Relaxed surfaces of MgCdSn2As4 (I-4)

Miller indices refer to the conventional cell with roughly a = 6.2 Å, c = 12.1 Å. A slab's termination, or an adsorbate's site, needn't be the most stable one. Unless it was free, the lattice is the bulk crystal's, which may come from another functional.

A (001) slab with As6CdSn3 beyond the crystal's formula (As10Cd2MgSn5), relaxed in r2SCAN+rVV10:
18
Lattice="6.0936 0 0 0 6.0936 0 0 0 29.2301" pbc="T T F"
Sn 2.372 2.592 8.473
As 0.329 0.594 8.845
As 4.516 1.753 10.134
As 1.433 4.839 10.07
Sn 3.072 0.116 11.618
Cd 6.003 3.362 11.678
As 1.548 1.741 13.032
As 4.514 4.805 13.266
Sn 0.016 0.285 14.611
Mg 3.076 3.132 14.612
As 1.544 4.726 15.95
As 4.611 1.757 16.198
Cd 3 0.105 17.542
Sn 0.098 3.335 17.606
As 1.493 1.664 19.111
As 4.575 4.746 19.129
As 5.755 0.573 20.377
Sn 3.721 2.582 20.752

A (001) slab with Cd2Sn2 beyond the crystal's formula (As16Cd6Mg4Sn10), relaxed in r2SCAN+rVV10:
36
Lattice="8.6176 0 0 0 8.6176 0 0 0 26.2887" pbc="T T F"
Sn 6.746 6.501 6.729
Cd 0.865 6.487 7.497
Sn 1.137 2.164 7.598
Cd 6.724 2.219 8.036
As 2.279 0.023 8.458
As 2.127 4.357 8.658
As 6.487 4.66 8.702
As 6.522 8.399 8.685
Mg 0.099 0.048 10.107
Sn 4.34 0.032 10.122
Mg 4.304 4.375 10.122
Sn 0.014 4.414 10.255
As 0.034 2.189 11.636
As 4.391 2.209 11.596
As 4.336 6.507 11.626
As 0.072 6.594 11.68
Cd 2.224 2.179 13.126
Sn 6.513 2.188 13.145
Sn 2.225 6.55 13.144
Cd 6.488 6.57 13.162
As 2.156 4.388 14.596
As 6.527 4.352 14.627
As 2.244 0.034 14.673
As 6.51 0.091 14.719
Sn 4.323 4.333 16.041
Mg 0.062 4.413 16.145
Sn 0.092 0.042 16.162
Mg 4.355 0.001 16.2
As 0.34 2.23 17.588
As 4.077 2.193 17.601
As 4.376 6.438 17.651
As 0.096 6.585 17.805
Cd 6.523 2.426 18.251
Sn 6.578 5.453 18.69
Cd 2.239 5.177 18.8
Sn 2.222 2.443 19.563

A (001) slab with As4CdSn beyond the crystal's formula (As8Cd2MgSn3, net moment 1.8 μB), relaxed in r2SCAN+rVV10:
14
Lattice="6.0936 0 0 0 6.0936 0 0 0 23.3473" pbc="T T F"
As 3.913 2.235 7.284
As 2.181 3.859 7.284
Sn 3.047 0 8.601
Cd 0 3.047 8.686
As 1.517 1.458 10.183
As 4.577 4.636 10.183
Sn 0 0 11.674
Mg 3.047 3.047 11.674
As 4.636 1.517 13.164
As 1.458 4.577 13.164
Cd 3.047 0 14.662
Sn 0 3.047 14.746
As 2.235 2.181 16.063
As 3.859 3.913 16.063

A (001) slab with As6MgSn3 beyond the crystal's formula (As10CdMg2Sn5), relaxed in r2SCAN+rVV10:
18
Lattice="6.0936 0 0 0 6.0936 0 0 0 29.3016" pbc="T T F"
Sn 3.611 0.533 8.556
As 5.63 2.542 8.935
As 1.38 1.466 10.186
As 4.488 4.492 10.183
Mg 2.975 2.956 11.657
Sn 0.034 5.87 11.705
As 4.52 1.359 13.072
As 1.535 4.409 13.248
Sn 0.009 2.784 14.624
Cd 3.001 6.041 14.712
As 4.596 4.406 16.066
As 1.5 1.381 16.327
Sn 3.217 2.908 17.681
Mg 0.045 5.678 17.689
As 4.818 1.312 19.245
As 1.478 4.064 19.366
Sn 2.309 0.5 19.633
As 0.533 2.212 20.739
